Relaxed structures from a DFT study of an As vacancy near the interface of Al2O3 on cation-terminated In0.5Ga0.5As(001)

They can include metastable forms and reference structures, such as a clean host or a free molecule. Learned potentials proposed many of the starting structures, and made any amorphous part.

A periodic cell (Al116As95Ga56H4In56O196, net moment 1 μB), relaxed in HSE06:
523
Lattice="11.849 11.7451 0 -11.849 11.7451 0 0.4268 0.5867 31.418" pbc="T T T"
In -5.29 5.67 0.025
In -5.313 17.359 0.025
Ga -2.769 3.129 0.064
O -3.921 10.694 0.135
In -11.311 11.848 0.114
In 0.569 11.957 0.075
Ga 2.679 3.341 0.235
O 7.91 10.608 0.166
In -0.432 6.646 0.283
In -5.401 12.319 0.345
In -0.522 18.367 0.345
Ga 3.088 14.986 0.434
In 6.153 11.831 0.466
Ga -2.878 9.329 0.834
Ga -8.781 9.273 0.866
Ga 8.977 9.268 0.89
Ga 2.954 9.186 0.959
As 4.425 4.722 1.523
As -1.579 4.72 1.644
As -1.723 16.417 1.59
As 4.562 16.559 1.648
As 7.696 13.543 1.676
As -4.272 7.499 1.752
As -10.107 13.431 1.84
As -4.271 19.179 1.787
As 1.638 19.272 1.764
As 1.574 7.444 1.85
As -1.234 10.771 1.884
As 10.598 10.756 1.9
As -7.204 10.858 1.859
As 1.732 13.477 1.87
As 4.487 10.652 2.062
In -5.857 14.825 2.963
In 0.045 15.124 3.002
In 0.08 3.225 3.105
In 6.042 15.013 3.144
Ga 3.159 6.05 3.214
In -5.832 9.07 3.18
Ga 9.078 12.098 3.24
Ga 3.12 17.906 3.21
Ga -2.921 6.09 3.255
In 6.063 8.949 3.295
In 0.131 9.08 3.34
Ga -2.806 17.817 3.263
In 0.172 20.844 3.309
Ga -8.727 12.087 3.371
Ga 3.029 12.11 3.425
Ga -2.442 11.789 3.665
As 1.72 4.617 4.647
As 7.681 10.538 4.644
As -4.268 16.306 4.604
As 1.732 16.397 4.622
As -1.489 1.851 4.718
As -4.247 4.647 4.74
As -1.51 7.572 4.713
As 4.391 7.583 4.738
As -7.433 7.675 4.704
As -4.198 10.479 4.736
As 4.51 13.56 4.734
As -1.412 13.666 4.744
As -1.487 19.368 4.711
As 1.729 10.532 4.81
As -10.089 10.56 4.768
As -7.36 13.565 4.753
In 0.105 0.313 6.136
In 0.149 6.116 6.129
In 6.048 6.071 6.105
In -5.831 6.177 6.143
In 6.079 11.994 6.133
In 0.15 17.888 6.111
Ga -2.857 3.231 6.223
Ga 3.065 3.215 6.2
Ga -2.84 9.026 6.227
Ga -8.767 9.105 6.233
Ga 3.084 9.066 6.246
Ga 9.015 9.094 6.166
In -5.789 12.036 6.168
In 0.129 12.069 6.197
Ga -2.912 14.983 6.198
Ga 3.089 14.997 6.159
As 4.436 4.688 7.643
As 7.616 7.599 7.59
As -1.482 10.564 7.633
As 4.473 10.562 7.645
As 10.367 10.579 7.621
As 1.735 13.524 7.65
As -1.478 16.446 7.609
As 4.438 16.459 7.636
As 1.702 19.355 7.645
As 1.696 1.743 7.654
As -1.462 4.694 7.651
As -4.239 7.599 7.672
As 1.693 7.591 7.658
As -7.38 10.572 7.662
As -4.211 13.475 7.674
As 7.631 13.472 7.653
In 0.103 3.203 9.126
Ga -2.838 6.145 9.113
Ga 3.078 6.139 9.112
In -5.823 9.088 9.135
In 0.093 9.08 9.1
In 6.04 9.057 9.095
Ga -8.778 12.026 9.112
Ga -2.843 12.007 9.129
Ga 3.088 12.027 9.102
Ga 9.006 12.013 9.116
In -5.824 14.963 9.109
In 0.092 14.968 9.097
In 6.031 14.97 9.088
Ga -2.844 17.911 9.071
Ga 3.069 17.9 9.107
In 0.087 20.834 9.084
As -4.215 4.688 10.569
As 1.689 4.701 10.576
As -1.482 7.606 10.59
As 4.448 7.589 10.58
As -4.213 10.539 10.593
As 7.634 10.527 10.567
As -10.173 10.554 10.557
As 1.686 10.56 10.551
As -7.418 13.502 10.58
As -1.474 13.482 10.587
As 4.439 13.508 10.568
As 10.363 13.476 10.599
As -4.208 16.449 10.552
As 1.681 16.453 10.564
As 4.441 19.335 10.591
As -1.486 19.353 10.571
Ga -2.846 3.233 12.032
Ga 3.051 3.236 12.017
Ga 8.98 9.046 12.037
Ga 3.028 9.052 11.979
In 6.07 12.049 12.008
In -5.786 12.056 12.028
Ga -2.844 14.987 12.017
Ga 3.048 14.984 12.002
Ga 3.018 20.797 11.987
In 6.067 6.149 12.07
In -5.785 6.151 12.076
In 0.114 6.152 12.084
Ga -2.868 9.046 12.051
In 0.11 12.007 12.069
In 11.954 12.004 12.076
In 0.107 17.905 12.073
As -7.437 10.523 13.367
As 4.418 10.526 13.359
As 1.667 1.82 13.495
As -1.472 4.661 13.548
As 4.437 4.671 13.496
As -1.513 10.504 13.503
As 10.329 10.5 13.504
As -4.21 13.563 13.492
As 1.671 13.568 13.488
As 7.634 13.551 13.495
As -1.472 16.41 13.541
As 4.431 16.414 13.491
As -4.185 7.588 13.588
As 1.683 7.651 13.556
As -4.183 19.334 13.582
As 1.675 19.394 13.558
Ga -8.763 12.024 14.77
Ga 3.091 12.025 14.762
Ga 3.068 6.128 14.946
In -5.854 9.144 14.888
In 5.997 9.144 14.883
Ga -2.852 12.045 14.897
Ga 8.996 12.041 14.902
Ga 3.066 17.873 14.944
In 5.982 14.947 14.998
In -5.861 14.951 15.003
In 0.093 3.231 15.092
Ga -2.813 6.073 15.078
In -0.028 9.002 15.054
In 0.094 14.979 15.084
Ga -2.815 17.818 15.074
In -0.03 20.751 15.057
As -10.246 10.713 16.221
As 1.609 10.709 16.212
As -4.395 10.772 16.307
As 7.453 10.767 16.312
As -7.324 13.236 16.339
As 4.521 13.236 16.339
As 4.512 7.58 16.382
As 4.51 19.323 16.383
As 1.77 4.71 16.494
As -1.473 13.362 16.483
As 10.375 13.358 16.488
As -4.197 16.295 16.532
As 7.648 16.292 16.527
As 1.768 16.456 16.491
As -1.446 7.453 16.68
As -1.449 19.2 16.679
Ga 2.903 9.06 17.413
Ga 2.903 20.807 17.414
Ga -3.092 9.112 17.489
Ga 8.758 9.112 17.499
Ga -8.77 14.662 17.64
Ga 3.075 14.664 17.637
In -5.43 6.447 17.795
In -5.431 18.195 17.796
In 0.418 0.514 18.005
In 0.421 12.257 17.988
Ga -2.973 14.576 18.01
Ga 8.871 14.577 18.007
O 1.536 8.007 18.161
O 1.537 19.753 18.163
In 0.502 6.195 18.306
In -5.751 12.148 18.28
In 6.095 12.143 18.276
In 0.495 17.946 18.294
O -4.465 8.161 18.387
O 7.386 8.16 18.397
O 1.626 2.134 18.591
O 1.623 13.874 18.59
O -3.995 13.249 18.931
O 7.848 13.249 18.928
H -2.214 3.714 19.036
O -7.504 15.086 18.954
O 4.344 15.088 18.952
H -2.202 15.455 19.036
O -9.011 10.026 19.093
O 2.832 10.027 19.09
O -3.09 10.162 19.111
O 8.762 10.16 19.122
O 3.371 6.018 19.518
O 3.381 17.772 19.523
Al 1.37 8.996 19.589
O -7.483 12.457 19.605
O 4.364 12.453 19.6
Al 1.379 20.739 19.594
O -6.099 10.265 19.671
O 5.744 10.256 19.675
O 0.727 4.629 19.771
Al 4.585 4.845 19.799
Al -4.615 9.299 19.75
O -0.325 9.346 19.841
Al 7.234 9.298 19.758
O 0.725 16.37 19.755
Al 4.59 16.593 19.797
O -5.778 17.586 19.786
O 6.082 17.579 19.789
O -0.189 11.769 19.908
O 11.658 11.776 19.923
O -0.315 21.097 19.853
Al 1.171 2.966 20.076
Al -1.647 10.635 20.113
Al 10.21 10.64 20.121
Al -7.784 10.8 20.143
Al 4.061 10.795 20.141
Al 1.168 14.709 20.074
O -0.048 6.962 20.464
O -0.035 18.712 20.461
Al -7.443 14.004 20.58
Al 4.396 14.004 20.569
Al 8.038 13.23 20.745
O -0.359 2.504 20.83
Al -3.806 13.233 20.75
O 2.285 8.331 20.947
O -5.543 13.964 20.907
O 6.297 13.968 20.904
O -0.352 14.243 20.854
Al 3.105 6.818 20.995
Al 3.116 18.564 21.004
O 2.297 20.077 20.951
O 2.623 2.937 21.089
O -2.245 12.237 21.103
O 9.597 12.237 21.105
O 2.623 14.684 21.08
O -4.638 8.216 21.188
O 7.211 8.21 21.198
Al 0.481 17.265 21.234
Al 0.462 5.519 21.252
Al -0.825 8.342 21.33
Al -0.81 20.091 21.336
Al -5.623 6.715 21.355
Al 6.212 6.713 21.355
O -2.239 9.539 21.397
O -7.072 15.774 21.381
O 4.769 15.78 21.384
O -2.236 21.282 21.404
O -3.245 14.846 21.507
O 8.591 14.846 21.504
Al -0.39 12.56 21.579
Al 11.45 12.581 21.608
O -8.635 10.641 21.794
O 3.205 10.637 21.794
Al -1.53 3.283 21.948
O 7.373 11.94 21.911
O -4.463 11.954 21.932
Al -5.107 15.437 21.912
Al 6.743 15.448 21.916
O 2.131 5.67 21.995
O 4.564 6.926 21.975
Al -1.523 15.031 21.968
O 2.14 17.409 21.991
O 4.577 18.662 21.983
O -0.889 4.915 22.239
O -7.505 12.956 22.176
O 4.328 12.96 22.164
O -0.859 16.663 22.227
O -4.888 17.187 22.348
Al 3.08 4.085 22.434
O -10.582 12.677 22.376
O 1.263 12.683 22.376
Al 3.101 15.832 22.424
O 6.943 17.195 22.37
O -1.942 7.395 22.456
Al -3.334 8.562 22.486
O 0.354 9.049 22.514
Al 2.17 9.262 22.464
O -1.927 19.135 22.463
Al -3.329 20.291 22.484
O 0.369 20.781 22.528
Al 2.187 21.01 22.466
Al -5.825 12.852 22.619
Al 6.011 12.852 22.583
Al -2.831 11.51 22.805
Al 9.016 11.48 22.784
Al -8.951 12.134 22.802
Al 2.893 12.129 22.796
O -0.946 11.45 22.997
O 10.899 11.425 22.994
O -0.826 2.332 23.266
O -0.82 14.136 23.323
O 6.545 14.446 23.356
O -5.278 14.452 23.367
Al -1.595 6.035 23.488
Al -1.538 17.778 23.482
O 1.605 3.749 23.587
O 2.904 8.11 23.615
O 1.644 15.487 23.585
O 2.937 19.862 23.614
O 4.161 4.757 23.693
O -3.268 9.976 23.655
O 8.574 9.954 23.652
O 4.177 16.491 23.719
Al 1.043 2.062 23.779
Al 3.798 6.557 23.784
O -4.215 7.705 23.826
Al -0.035 10.216 23.802
Al 1.034 13.817 23.775
Al 3.866 18.319 23.795
O -4.205 19.416 23.836
Al -0.02 21.959 23.809
O 8.88 12.883 23.939
O -2.958 12.914 23.967
Al -4.529 17.715 24.03
Al -4.624 6.022 24.076
O 1.79 10.314 24.069
O 1.808 22.07 24.063
O -2.856 16.905 24.24
O -2.92 5.202 24.27
O 6.2 12.21 24.347
O -9.04 13.046 24.345
O -0.123 6.366 24.438
O -5.635 12.22 24.38
O 2.817 13.007 24.353
O -0.077 18.106 24.442
Al -4.467 13.524 24.605
Al 7.38 13.507 24.564
Al 1.159 5.114 24.689
O 5.281 6.802 24.713
Al 1.216 16.863 24.671
O 5.343 18.595 24.705
Al 10.32 13.434 24.917
Al -1.515 13.462 24.952
Al 8.209 8.932 25.085
Al -3.658 8.956 25.086
Al 2.393 8.953 25.083
Al 2.423 20.714 25.077
O 0.249 1.451 25.227
O 2.592 5.964 25.2
O -0.831 9.557 25.222
O 0.271 13.203 25.239
Al -6.797 16.445 25.232
O -5.026 16.545 25.25
O 6.782 16.508 25.248
O 2.636 17.748 25.199
O -0.815 21.299 25.233
Al 5.047 16.295 25.251
O 6.378 9.536 25.358
O -5.475 9.562 25.395
O -2.382 7.581 25.576
O -2.342 19.302 25.565
Al -3.327 4.145 25.727
Al -0.466 7.764 25.708
Al -3.264 15.903 25.726
Al -0.424 19.506 25.714
O -1.617 3.365 25.811
Al 5.398 8.164 25.846
Al 6.129 11.219 25.804
Al -6.424 8.173 25.899
Al -5.756 11.243 25.858
Al 3.724 13.133 25.866
Al -8.144 13.234 25.87
O -1.553 15.135 25.903
O 7.849 14.247 26.025
O 4.581 14.723 26.017
O -7.229 14.813 25.952
O -3.94 14.277 26.061
O 1.233 8.316 26.215
O 3.724 8.721 26.2
O 1.259 20.075 26.203
O 3.746 20.507 26.203
O 1.016 4.313 26.273
O 9.764 12.246 26.287
O -2.074 12.267 26.305
O 1.12 16.05 26.252
O 4.617 11.74 26.502
O -7.255 11.844 26.526
O -3.251 9.722 26.684
O 8.603 9.696 26.679
Al -1.566 10.507 26.682
Al 10.303 10.509 26.691
Al 0.754 1.045 26.825
Al 0.756 12.744 26.82
O 4.459 5.416 26.86
Al 2.636 16.963 26.923
O 4.51 17.065 26.865
Al 2.579 5.114 26.968
O 0.267 11.132 27.044
Al -0.417 3.664 27.095
O -0.732 6.559 27.061
Al -2.498 6.656 27.07
O -5.268 7.443 27.074
O 6.519 7.531 27.101
O 2.429 13.116 27.126
O -9.447 13.239 27.104
Al -0.274 15.388 27.139
O -0.695 18.271 27.074
Al -2.452 18.412 27.074
O 0.257 22.922 27.066
O 6.997 12.007 27.182
O -4.891 12.078 27.195
O -3.192 5.063 27.27
O -3.173 16.828 27.258
Al -3.397 13.043 27.407
Al 8.473 13.044 27.381
Al 2.603 8.068 27.581
Al 2.629 19.882 27.591
Al -7.071 15.453 27.707
Al 4.772 15.341 27.789
O -0.281 2.061 27.868
O -0.238 13.764 27.886
O 1.929 18.253 27.949
O 1.905 6.448 27.961
Al -4.201 8.856 28.031
Al 7.619 8.875 28.027
Al 5.507 6.405 28.125
Al 5.582 18.06 28.114
O 3.046 3.825 28.17
O -1.036 9.443 28.189
O 3.015 15.687 28.247
O -1.008 21.192 28.203
O -5.771 9.674 28.411
Al 5.531 11.883 28.354
Al -6.414 12.175 28.361
O -5.74 16.462 28.446
O 4.183 19.297 28.382
Al 0.25 6.209 28.453
O -2.991 7.488 28.481
O 4.141 7.605 28.454
O 6.02 9.79 28.462
O 4.849 13.714 28.46
O -6.954 13.892 28.456
O 8.618 14.423 28.52
O 6.166 16.326 28.499
Al 0.289 17.965 28.479
O -2.997 19.235 28.463
Al 0.409 10.313 28.565
Al 0.399 22.137 28.606
O -0.089 4.494 28.683
O 1.955 9.426 28.72
Al 3.177 13.216 28.749
Al -8.777 13.705 28.744
O -3.49 14.466 28.657
Al 7.924 15.974 28.729
Al -4.04 16.131 28.659
O 0.251 16.202 28.708
O 2 21.287 28.683
O -2.579 12.107 28.813
O 9.306 12.102 28.856
O 3.814 11.602 29.105
O -8.122 11.925 29.114
Al -1.063 12.92 29.26
Al 10.71 13.075 29.266
Al -6.633 8.55 29.412
Al -1.857 8.493 29.465
Al 5.208 8.589 29.467
O -3.392 9.546 29.516
O 8.442 9.547 29.487
Al 1.751 15.547 29.532
Al -1.857 20.232 29.457
O -5.673 7.083 29.746
O -0.412 7.199 29.686
O 6.203 7.154 29.746
O 0.112 11.646 29.718
O -0.42 18.921 29.704
O -0.007 23.468 29.746
Al -8.78 10.495 29.759
Al -3.773 11.196 29.802
Al 8.158 11.203 29.831
O -5.322 12.039 29.812
O 6.584 12.035 29.845
O 1.714 2.126 29.906
Al 2.997 10.305 29.852
O 1.957 13.801 29.861
Al 0.651 3.541 30.022
O -3.557 4.761 30.436
O -3.709 16.444 30.385
O -0.953 2.671 30.542
O -7.627 9.392 30.557
O -1.37 13.977 30.601
Ga -3.109 14.571 30.623
O 4.179 9.283 30.681
H -7.727 15.023 30.653
O 2.173 16.423 30.942
O 1.494 4.651 31.067
H 4.558 14.682 31.051
O -1.381 8.854 31.174
O -1.409 20.581 31.169
O -9.616 10.818 31.264
O 2.202 10.805 31.321
